Relaxed structures from a DFT study of a Ge dangling bond (backed by three Ge) near the interface of Al2O3 on Ge(001)

They can include metastable forms and reference structures, such as a clean host or a free molecule. Learned potentials proposed many of the starting structures, and made any amorphous part.

A periodic cell (Al52Ge96H3O90, charge -1), relaxed in r2SCAN:
241
Lattice="11.3521 0 0 0 11.3521 0 0.9681 0.4424 29.8057" pbc="T T T"
O 8.517 8.74 0.089
Ge 10.451 4.766 0.299
Ge 5.008 10.576 0.435
Ge 2.008 1.98 0.546
Ge 4.379 4.243 0.497
Ge 7.468 1.424 0.699
Ge 0.974 6.424 0.784
Ge 7.477 7.415 0.857
Ge 9.882 9.691 0.892
Ge 3.332 0.331 1.892
Ge 5.97 2.947 1.925
Ge 0.225 3.151 1.86
Ge 3.045 5.766 1.943
Ge 8.915 5.773 2.016
Ge 0.254 8.426 2.049
Ge 5.838 8.796 1.972
Ge 8.787 0.073 2.191
Ge 1.736 10.115 3.208
Ge 4.459 7.256 3.325
Ge 10.31 1.589 3.355
Ge 1.753 4.301 3.448
Ge 7.351 4.439 3.35
Ge 4.629 1.597 3.499
Ge 7.335 10.01 3.535
Ge 10.161 7.204 3.582
Ge 0.358 0.149 4.761
Ge 8.801 2.984 4.759
Ge 0.309 5.75 4.846
Ge 5.934 5.861 4.771
Ge 3.076 8.688 4.753
Ge 5.982 0.137 4.906
Ge 3.162 2.956 4.899
Ge 8.778 8.646 4.951
Ge 10.216 4.366 6.241
Ge 1.689 7.245 6.226
Ge 4.515 10.056 6.236
Ge 10.251 10.113 6.238
Ge 1.734 1.526 6.278
Ge 7.422 1.577 6.262
Ge 4.562 4.434 6.252
Ge 7.346 7.21 6.293
Ge 8.841 0.164 7.681
Ge 0.28 2.96 7.662
Ge 5.982 3 7.663
Ge 3.125 5.84 7.656
Ge 8.808 5.79 7.665
Ge 0.274 8.653 7.658
Ge 5.936 8.66 7.673
Ge 3.14 11.461 7.689
Ge 4.564 1.555 9.091
Ge 10.239 1.569 9.117
Ge 1.702 4.402 9.079
Ge 7.413 4.382 9.094
Ge 4.532 7.246 9.088
Ge 10.208 7.226 9.101
Ge 1.701 10.056 9.076
Ge 7.385 10.081 9.081
Ge 6.009 0.169 10.532
Ge 3.092 2.942 10.5
Ge 8.809 2.97 10.532
Ge 5.988 5.83 10.454
Ge 11.648 5.818 10.532
Ge 3.098 8.646 10.492
Ge 8.783 8.652 10.519
Ge 11.674 11.495 10.491
Ge 4.562 4.398 11.81
Ge 10.253 4.353 11.949
Ge 7.348 7.217 11.946
Ge 4.511 10.084 11.864
Ge 10.229 10.117 11.877
Ge 1.687 1.526 11.996
Ge 7.437 1.567 12.009
Ge 1.698 7.275 11.966
Ge 3.176 5.782 13.248
Ge 5.935 3.049 13.301
Ge 8.825 5.785 13.32
Ge 5.87 8.674 13.296
Ge 11.623 8.771 13.347
Ge 3.142 11.438 13.386
Ge 8.951 11.517 13.411
Ge 11.555 2.868 13.455
Ge 1.806 4.316 14.636
Ge 7.354 10.094 14.599
Ge 4.653 1.499 14.72
Ge 4.474 7.212 14.749
Ge 10.192 7.311 14.682
Ge 7.451 4.327 14.774
Ge 1.643 10.159 14.914
Ge 10.127 1.627 15.149
Ge 11.766 5.885 15.826
Ge 6.452 0.5 15.976
Ge 6.26 6.063 15.986
Ge 8.558 8.582 16.027
Ge 3.112 2.797 16.101
Ge 2.778 8.364 16.152
Ge 7.939 2.476 16.374
Ge 0.571 0.439 16.568
O 7.465 7.244 16.677
O 1.493 7.062 16.829
H 11.044 5.192 16.997
O 1.773 1.913 17.092
O 6.382 3.14 17.381
O 9.101 9.503 17.382
H 5.942 11.517 17.366
O 3.582 9.124 17.473
O 3.588 3.55 17.648
O 5.776 5.851 17.72
O 8.709 2.321 18.064
O 11.717 10.996 18.089
O 6.476 9.155 18.201
Al 5.252 4.225 18.397
Al 6.6 7.348 18.545
Al 1.845 3.144 18.573
Al 0.994 6.754 18.589
Al 4.782 9.175 18.693
O 1.691 5.085 18.812
Al 7.052 2.41 18.983
O 11.413 3.054 18.986
Al 8.35 9.369 18.99
O 5.779 1.275 19.225
O 1.272 8.32 19.2
O 10.752 6.202 19.333
O 8.141 7.573 19.39
Al 11.701 9.777 19.388
Al 9.868 2.212 19.543
O 5.059 7.676 19.581
O 6.611 3.953 19.733
O 4.368 4.771 19.831
O 10.065 9.159 19.836
O 4.456 10.392 19.933
Al 11.2 4.573 20.038
O 7.707 10.651 20.051
O 2.496 3.004 20.227
Al 6.024 11.29 20.224
Al 2.712 4.921 20.338
Al 9.787 7.431 20.331
O 8.108 1.884 20.355
O 10.263 0.688 20.562
O 9.77 3.732 20.689
O 1.359 10.693 20.703
Al 5.627 4.421 21.142
O 2.959 6.569 21.091
Al 3.097 10.472 21.099
O 1.062 4.961 21.286
Al 4.529 7.495 21.276
Al 8.54 11.657 21.363
Al 8.409 3.112 21.618
Al 11.618 0.435 21.664
O 5.656 6.12 21.703
O 11.168 7.375 21.723
O 8.777 6.967 21.817
Al 2.725 2.385 21.878
Al 1.398 6.609 21.933
O 3.453 0.65 22.021
O 3.512 8.986 22.013
O 6.273 11.527 21.996
O 4.572 3.292 22.069
O 6.249 8.508 22.113
O 0.967 1.891 22.326
O 7.264 4.209 22.342
Al 7.075 6.973 22.289
O 8.813 1.662 22.585
O 8.504 10.327 22.686
Al 4.913 0.598 23.069
Al 10.037 7.097 23.061
Al 6.765 9.856 23.127
O 11.273 10.883 23.166
O 2.578 3.247 23.5
O 1.718 6.698 23.595
Al 4.299 3.453 23.822
Al 3.85 9.062 23.774
O 5.112 10.371 23.864
O 7.4 6.436 23.957
Al 9.762 10.241 23.989
Al 0.899 2.686 24.06
Al 7.111 4.58 24.105
O 10.383 5.775 24.228
O 10.001 8.445 24.185
O 4.827 1.821 24.324
Al 8.861 1.826 24.301
O 10.292 2.887 24.428
O 4.44 7.586 24.381
O 5.306 4.769 24.527
O 7.369 2.757 24.576
Al 1.046 10.908 24.579
Al 12.13 5.918 24.733
O 2.586 10.011 24.652
O 7.139 9.109 24.846
O 9.02 11.557 25.005
O 1.319 1.23 25.064
O 0.874 4.231 25.184
Al 9.932 4.393 25.394
Al 4.9 6.337 25.448
Al 7.647 7.456 25.388
O 11.207 10.062 25.593
O 8.154 4.709 25.675
Al 10.715 8.25 25.958
Al 5.171 1.459 26.071
O 12.015 6.974 26.146
O 6.577 11.72 26.189
Al 7.3 3.237 26.337
Al 6.423 9.961 26.29
O 9.047 7.631 26.426
Al 3.242 10.136 26.388
O 3.72 0.57 26.473
O 6.341 6.872 26.477
O 2.764 3.088 26.667
O 3.764 5.867 26.719
Al 8.391 11.666 26.749
Al 2.124 1.434 26.788
O 5.654 2.973 26.823
O 8.51 2.138 26.909
O 4.876 9.583 26.945
Al 0.902 3.829 26.964
O 10.444 4.043 27.044
O 2.746 8.501 26.979
O 1.687 10.966 27.238
Al 2.141 6.828 27.283
O 7.918 9.949 27.337
O 11.93 2.159 27.497
Al 11.261 10.566 27.462
Al 3.466 4.339 27.628
O 9.979 11.738 27.588
O 10.713 8.899 27.67
Al 10.133 2.272 27.777
O 1.77 5.08 27.857
Al 8.984 8.655 27.981
Al 6.396 6.818 28.294
Al 3.857 8.588 28.469
O 6.219 5.181 28.877
O 7.999 7.444 28.914
H 5.54 10.534 28.884
O 2.601 1.362 28.998
O 2.561 7.296 28.984
Al 2.126 11.041 29.015
O 5.257 7.799 29.073
O 11.762 10.792 29.317
O 9.587 2.6 29.431
O 3.946 3.769 29.373
O 3.293 9.921 29.457
O 7.311 0.748 29.671

A periodic cell (Al52Ge96H3O90, net moment 1 μB), relaxed in r2SCAN:
241
Lattice="11.3521 0 0 0 11.3521 0 0.9681 0.4424 29.8057" pbc="T T T"
O 8.523 8.737 0.095
Ge 10.446 4.752 0.268
Ge 5.005 10.57 0.42
Ge 2.014 1.979 0.539
Ge 4.382 4.241 0.482
Ge 7.478 1.421 0.689
Ge 0.97 6.418 0.765
Ge 7.481 7.41 0.844
Ge 9.886 9.687 0.881
Ge 3.332 0.323 1.891
Ge 5.974 2.949 1.932
Ge 0.227 3.153 1.854
Ge 3.048 5.769 1.942
Ge 8.92 5.763 2.006
Ge 5.838 8.791 1.965
Ge 0.269 8.427 2.051
Ge 8.795 0.069 2.199
Ge 1.743 10.115 3.203
Ge 10.316 1.59 3.346
Ge 7.357 4.44 3.344
Ge 4.463 7.255 3.316
Ge 1.751 4.307 3.437
Ge 4.628 1.596 3.489
Ge 7.33 10.011 3.524
Ge 10.16 7.205 3.565
Ge 0.361 0.145 4.764
Ge 8.806 2.985 4.763
Ge 0.308 5.751 4.849
Ge 5.936 5.86 4.775
Ge 3.079 8.686 4.757
Ge 5.981 0.139 4.913
Ge 3.161 2.96 4.899
Ge 8.778 8.646 4.95
Ge 4.564 4.433 6.248
Ge 10.217 4.367 6.24
Ge 1.69 7.244 6.22
Ge 4.515 10.056 6.233
Ge 10.251 10.111 6.232
Ge 1.735 1.528 6.272
Ge 7.426 1.578 6.258
Ge 7.347 7.21 6.289
Ge 8.841 0.162 7.685
Ge 0.282 2.961 7.668
Ge 5.984 2.999 7.668
Ge 3.126 5.839 7.66
Ge 8.809 5.79 7.67
Ge 0.276 8.653 7.662
Ge 5.936 8.66 7.678
Ge 3.14 11.462 7.692
Ge 4.566 1.554 9.089
Ge 10.239 1.569 9.115
Ge 1.704 4.402 9.079
Ge 7.413 4.383 9.093
Ge 4.531 7.245 9.087
Ge 10.211 7.227 9.099
Ge 1.701 10.058 9.074
Ge 7.386 10.081 9.08
Ge 6.007 0.167 10.537
Ge 3.096 2.943 10.504
Ge 8.809 2.97 10.537
Ge 5.987 5.829 10.459
Ge 11.648 5.818 10.536
Ge 3.097 8.647 10.497
Ge 8.785 8.653 10.524
Ge 11.673 11.495 10.496
Ge 4.564 4.398 11.813
Ge 10.255 4.352 11.948
Ge 7.348 7.219 11.945
Ge 4.51 10.083 11.865
Ge 10.23 10.117 11.877
Ge 1.691 1.524 11.993
Ge 7.437 1.565 12.008
Ge 1.698 7.273 11.966
Ge 5.936 3.046 13.308
Ge 3.176 5.779 13.253
Ge 8.827 5.787 13.322
Ge 5.868 8.673 13.302
Ge 11.621 8.769 13.351
Ge 3.14 11.435 13.392
Ge 8.95 11.516 13.415
Ge 11.558 2.868 13.455
Ge 1.805 4.315 14.638
Ge 7.354 10.093 14.6
Ge 4.651 1.495 14.722
Ge 4.472 7.211 14.75
Ge 10.192 7.309 14.684
Ge 7.455 4.329 14.77
Ge 1.639 10.156 14.912
Ge 10.127 1.632 15.141
Ge 11.764 5.881 15.83
Ge 6.444 0.49 15.983
Ge 6.262 6.063 15.989
Ge 8.557 8.581 16.03
Ge 3.11 2.795 16.103
Ge 2.771 8.36 16.157
Ge 7.915 2.478 16.385
Ge 0.569 0.443 16.572
O 7.467 7.242 16.67
O 1.492 7.058 16.827
H 11.04 5.187 16.997
O 1.769 1.911 17.088
O 6.377 3.137 17.374
O 9.098 9.508 17.38
H 5.934 11.521 17.377
O 3.579 9.128 17.466
O 3.586 3.549 17.645
O 5.775 5.85 17.717
O 8.701 2.318 18.06
O 11.711 10.998 18.086
O 6.47 9.151 18.194
Al 5.245 4.226 18.398
Al 1.838 3.145 18.575
Al 0.992 6.754 18.594
Al 6.594 7.348 18.552
Al 4.778 9.174 18.691
O 1.687 5.084 18.809
Al 7.047 2.407 18.987
O 11.407 3.054 18.981
Al 8.349 9.368 18.99
O 5.777 1.269 19.214
O 1.272 8.324 19.191
O 10.749 6.202 19.331
O 8.137 7.573 19.388
Al 11.697 9.777 19.389
Al 9.865 2.211 19.542
O 5.053 7.675 19.578
O 6.602 3.952 19.726
O 4.362 4.773 19.829
O 10.062 9.158 19.833
O 4.45 10.392 19.928
Al 11.195 4.573 20.037
O 7.702 10.65 20.047
O 2.491 3.004 20.225
Al 6.018 11.289 20.222
Al 2.707 4.921 20.338
Al 9.784 7.43 20.331
O 8.103 1.884 20.354
O 10.257 0.686 20.556
O 9.765 3.731 20.686
O 1.354 10.693 20.698
Al 5.622 4.42 21.139
O 2.954 6.57 21.088
Al 3.092 10.471 21.094
O 1.057 4.961 21.284
Al 4.525 7.494 21.273
Al 8.534 11.656 21.359
Al 8.409 3.111 21.619
Al 11.611 0.434 21.659
O 5.652 6.119 21.699
O 11.165 7.375 21.721
O 8.773 6.967 21.816
Al 2.72 2.382 21.874
Al 1.394 6.609 21.932
O 3.448 0.648 22.019
O 3.508 8.986 22.008
O 6.267 11.526 21.992
O 4.569 3.29 22.064
O 6.242 8.507 22.11
O 0.96 1.89 22.322
O 7.259 4.205 22.34
Al 7.071 6.972 22.286
O 8.812 1.66 22.582
O 8.497 10.327 22.683
Al 4.908 0.598 23.066
Al 10.034 7.096 23.059
Al 6.759 9.856 23.122
O 11.266 10.88 23.16
O 2.572 3.245 23.494
O 1.715 6.699 23.594
Al 4.293 3.453 23.815
Al 3.848 9.062 23.767
O 5.109 10.371 23.864
O 7.394 6.433 23.955
Al 9.755 10.239 23.984
Al 0.893 2.685 24.052
Al 7.108 4.577 24.103
O 10.38 5.775 24.23
O 9.998 8.445 24.184
O 4.823 1.822 24.321
Al 8.858 1.825 24.296
O 10.287 2.886 24.43
O 4.437 7.589 24.38
O 5.303 4.766 24.524
O 7.366 2.753 24.579
O 2.583 10.006 24.648
Al 1.042 10.902 24.567
Al 12.127 5.914 24.73
O 7.136 9.11 24.844
O 9.018 11.557 25.005
O 1.314 1.224 25.054
O 0.873 4.228 25.181
Al 9.928 4.393 25.394
Al 4.902 6.335 25.439
Al 7.645 7.457 25.381
O 11.208 10.059 25.591
O 8.15 4.707 25.677
Al 10.718 8.246 25.952
Al 5.166 1.462 26.065
O 12.018 6.968 26.148
O 6.571 11.723 26.192
Al 7.294 3.237 26.338
Al 6.418 9.963 26.284
O 9.046 7.629 26.42
Al 3.241 10.131 26.378
O 3.717 0.565 26.467
O 6.339 6.875 26.474
O 2.764 3.079 26.654
O 3.769 5.863 26.713
Al 8.387 11.668 26.746
Al 2.119 1.427 26.763
O 5.642 2.98 26.825
O 8.499 2.139 26.925
Al 0.908 3.824 26.957
O 10.446 4.039 27.045
O 2.749 8.498 26.978
O 4.875 9.584 26.956
O 1.687 10.962 27.235
Al 2.15 6.82 27.273
O 7.913 9.951 27.336
Al 11.259 10.565 27.448
O 11.933 2.154 27.492
Al 3.482 4.324 27.607
O 9.978 11.737 27.587
O 10.71 8.899 27.668
Al 10.136 2.27 27.768
O 1.781 5.069 27.859
Al 8.98 8.653 27.962
Al 6.396 6.82 28.285
Al 3.867 8.593 28.46
O 6.229 5.181 28.872
O 8 7.446 28.909
H 5.541 10.543 28.863
O 2.603 1.359 29.005
O 2.568 7.292 28.979
Al 2.13 11.038 29.006
O 5.259 7.795 29.078
O 11.764 10.791 29.315
O 9.601 2.598 29.434
O 3.958 3.76 29.368
O 3.295 9.918 29.461
O 7.316 0.744 29.681

A periodic cell (Al52Ge96H3O90, charge +1), relaxed in r2SCAN:
241
Lattice="11.3521 0 0 0 11.3521 0 0.9681 0.4424 29.8057" pbc="T T T"
O 8.531 8.739 0.109
Ge 10.448 4.742 0.245
Ge 5.008 10.568 0.412
Ge 2.023 1.981 0.538
Ge 4.389 4.241 0.474
Ge 7.489 1.422 0.687
Ge 0.97 6.417 0.754
Ge 7.487 7.41 0.84
Ge 9.893 9.688 0.879
Ge 3.336 0.317 1.893
Ge 5.98 2.952 1.941
Ge 0.232 3.158 1.855
Ge 3.055 5.774 1.945
Ge 8.928 5.755 2.002
Ge 5.841 8.791 1.966
Ge 0.285 8.429 2.058
Ge 8.803 0.068 2.211
Ge 1.752 10.116 3.203
Ge 10.324 1.593 3.344
Ge 7.365 4.442 3.343
Ge 4.47 7.257 3.313
Ge 1.755 4.314 3.434
Ge 4.629 1.596 3.484
Ge 7.329 10.014 3.521
Ge 10.162 7.207 3.556
Ge 0.367 0.144 4.77
Ge 8.815 2.988 4.77
Ge 5.94 5.862 4.781
Ge 3.085 8.687 4.765
Ge 5.984 0.144 4.922
Ge 3.164 2.966 4.904
Ge 0.31 5.753 4.856
Ge 8.783 8.647 4.954
Ge 4.57 4.434 6.248
Ge 10.222 4.37 6.244
Ge 1.695 7.245 6.218
Ge 4.52 10.057 6.236
Ge 10.256 10.112 6.231
Ge 1.739 1.532 6.272
Ge 7.432 1.58 6.257
Ge 7.352 7.213 6.289
Ge 3.144 0.114 7.699
Ge 8.846 0.162 7.692
Ge 0.289 2.964 7.678
Ge 5.99 3.001 7.676
Ge 3.13 5.84 7.668
Ge 8.813 5.794 7.68
Ge 0.282 8.656 7.669
Ge 5.941 8.662 7.688
Ge 4.572 1.555 9.09
Ge 10.243 1.572 9.117
Ge 1.712 4.404 9.082
Ge 7.417 4.386 9.097
Ge 4.535 7.247 9.09
Ge 10.217 7.23 9.101
Ge 1.707 10.061 9.076
Ge 7.39 10.082 9.083
Ge 6.008 0.166 10.546
Ge 3.106 2.947 10.513
Ge 8.813 2.973 10.546
Ge 5.991 5.831 10.47
Ge 11.653 5.82 10.543
Ge 3.102 8.65 10.508
Ge 8.79 8.658 10.533
Ge 11.678 11.498 10.505
Ge 4.571 4.4 11.823
Ge 10.262 4.353 11.95
Ge 7.353 7.223 11.949
Ge 4.514 10.084 11.872
Ge 10.238 10.118 11.882
Ge 1.703 1.525 11.992
Ge 7.439 1.564 12.011
Ge 1.704 7.272 11.969
Ge 5.942 3.044 13.323
Ge 3.181 5.78 13.265
Ge 8.836 5.792 13.328
Ge 5.872 8.675 13.316
Ge 11.625 8.769 13.36
Ge 3.144 11.437 13.405
Ge 8.954 11.518 13.424
Ge 11.57 2.872 13.458
Ge 1.809 4.317 14.647
Ge 7.361 10.095 14.609
Ge 4.655 1.493 14.736
Ge 10.198 7.311 14.694
Ge 7.465 4.335 14.769
Ge 4.474 7.214 14.756
Ge 1.639 10.155 14.914
Ge 10.138 1.639 15.129
Ge 11.766 5.88 15.842
Ge 6.442 0.477 16.001
Ge 6.27 6.066 16.001
Ge 8.562 8.584 16.042
Ge 3.114 2.797 16.114
Ge 2.766 8.357 16.173
Ge 7.888 2.484 16.407
Ge 0.575 0.453 16.587
O 7.475 7.243 16.671
O 1.495 7.057 16.834
H 11.039 5.185 17.006
O 1.77 1.915 17.094
O 6.373 3.14 17.377
O 9.099 9.515 17.387
H 5.938 11.534 17.404
O 3.58 9.135 17.469
O 3.589 3.552 17.651
O 5.781 5.853 17.724
O 8.697 2.318 18.062
O 11.71 11.005 18.093
O 6.468 9.149 18.195
Al 5.241 4.232 18.41
Al 1.835 3.153 18.586
Al 0.993 6.756 18.608
Al 6.59 7.352 18.57
Al 4.777 9.177 18.699
O 1.69 5.087 18.814
Al 7.045 2.406 19.001
O 11.404 3.059 18.985
Al 8.351 9.37 19
O 5.778 1.262 19.207
O 1.273 8.332 19.187
O 10.749 6.205 19.337
O 8.138 7.575 19.394
Al 11.697 9.781 19.399
Al 9.864 2.214 19.551
O 5.05 7.678 19.585
O 6.594 3.95 19.728
O 4.36 4.78 19.837
O 10.062 9.161 19.839
O 4.448 10.395 19.933
Al 11.191 4.576 20.048
O 7.7 10.651 20.054
O 2.49 3.007 20.231
Al 6.016 11.288 20.229
Al 2.705 4.925 20.349
Al 9.784 7.432 20.34
O 8.102 1.887 20.36
O 10.255 0.687 20.559
O 9.763 3.732 20.693
O 1.352 10.696 20.703
Al 5.62 4.422 21.149
O 2.952 6.575 21.094
Al 3.09 10.475 21.1
O 1.056 4.965 21.291
Al 4.524 7.498 21.283
Al 8.535 11.655 21.365
Al 8.409 3.111 21.629
Al 11.608 0.436 21.664
O 5.653 6.122 21.704
O 11.164 7.378 21.726
O 8.772 6.969 21.823
Al 2.716 2.384 21.88
Al 1.394 6.614 21.941
O 3.444 0.65 22.025
O 3.507 8.99 22.012
O 6.262 11.528 21.998
O 4.565 3.292 22.068
O 6.239 8.51 22.116
O 0.955 1.894 22.325
O 7.256 4.203 22.347
Al 7.07 6.976 22.293
O 8.812 1.66 22.587
O 8.494 10.329 22.689
Al 4.904 0.601 23.073
Al 10.034 7.098 23.066
Al 6.755 9.861 23.127
O 11.261 10.88 23.163
O 2.569 3.247 23.499
O 1.714 6.705 23.603
Al 4.289 3.457 23.819
Al 3.847 9.064 23.769
O 5.107 10.375 23.875
O 7.392 6.435 23.961
Al 9.75 10.241 23.99
Al 0.889 2.687 24.054
Al 7.108 4.578 24.11
O 10.379 5.778 24.239
O 9.997 8.447 24.19
O 4.821 1.827 24.326
Al 8.856 1.826 24.3
O 10.283 2.888 24.439
O 4.438 7.593 24.383
O 5.303 4.768 24.527
O 7.364 2.753 24.593
Al 1.04 10.899 24.565
Al 12.127 5.915 24.736
O 2.581 10.006 24.652
O 7.136 9.116 24.85
O 9.015 11.562 25.014
O 1.31 1.222 25.053
O 0.872 4.229 25.187
Al 9.927 4.396 25.403
Al 4.907 6.338 25.436
Al 7.646 7.463 25.382
O 11.209 10.06 25.596
O 8.149 4.709 25.686
Al 10.722 8.246 25.956
Al 5.16 1.468 26.069
O 12.021 6.966 26.159
O 6.567 11.732 26.204
Al 7.289 3.242 26.349
Al 6.416 9.971 26.287
O 9.047 7.63 26.423
Al 3.242 10.13 26.379
O 3.716 0.563 26.469
O 6.34 6.882 26.478
O 2.767 3.073 26.646
O 3.778 5.86 26.714
Al 2.115 1.423 26.751
O 5.628 2.993 26.834
Al 8.384 11.676 26.754
O 8.489 2.145 26.951
Al 0.916 3.823 26.96
O 2.757 8.495 26.982
O 4.878 9.589 26.974
O 10.452 4.04 27.054
O 1.688 10.961 27.239
Al 2.163 6.814 27.272
O 7.91 9.957 27.343
Al 11.258 10.569 27.446
O 11.939 2.153 27.496
Al 3.508 4.309 27.591
O 9.978 11.742 27.593
O 10.709 8.903 27.674
Al 10.14 2.273 27.768
O 1.799 5.06 27.868
Al 8.978 8.657 27.953
Al 6.398 6.825 28.284
Al 3.879 8.6 28.46
O 6.24 5.184 28.873
O 8.004 7.453 28.911
H 5.546 10.547 28.851
O 2.607 1.359 29.014
O 2.577 7.294 28.981
Al 2.134 11.039 29.005
O 5.263 7.794 29.091
O 11.767 10.795 29.32
O 9.618 2.601 29.446
O 3.975 3.753 29.37
O 3.299 9.92 29.47
O 7.322 0.744 29.693
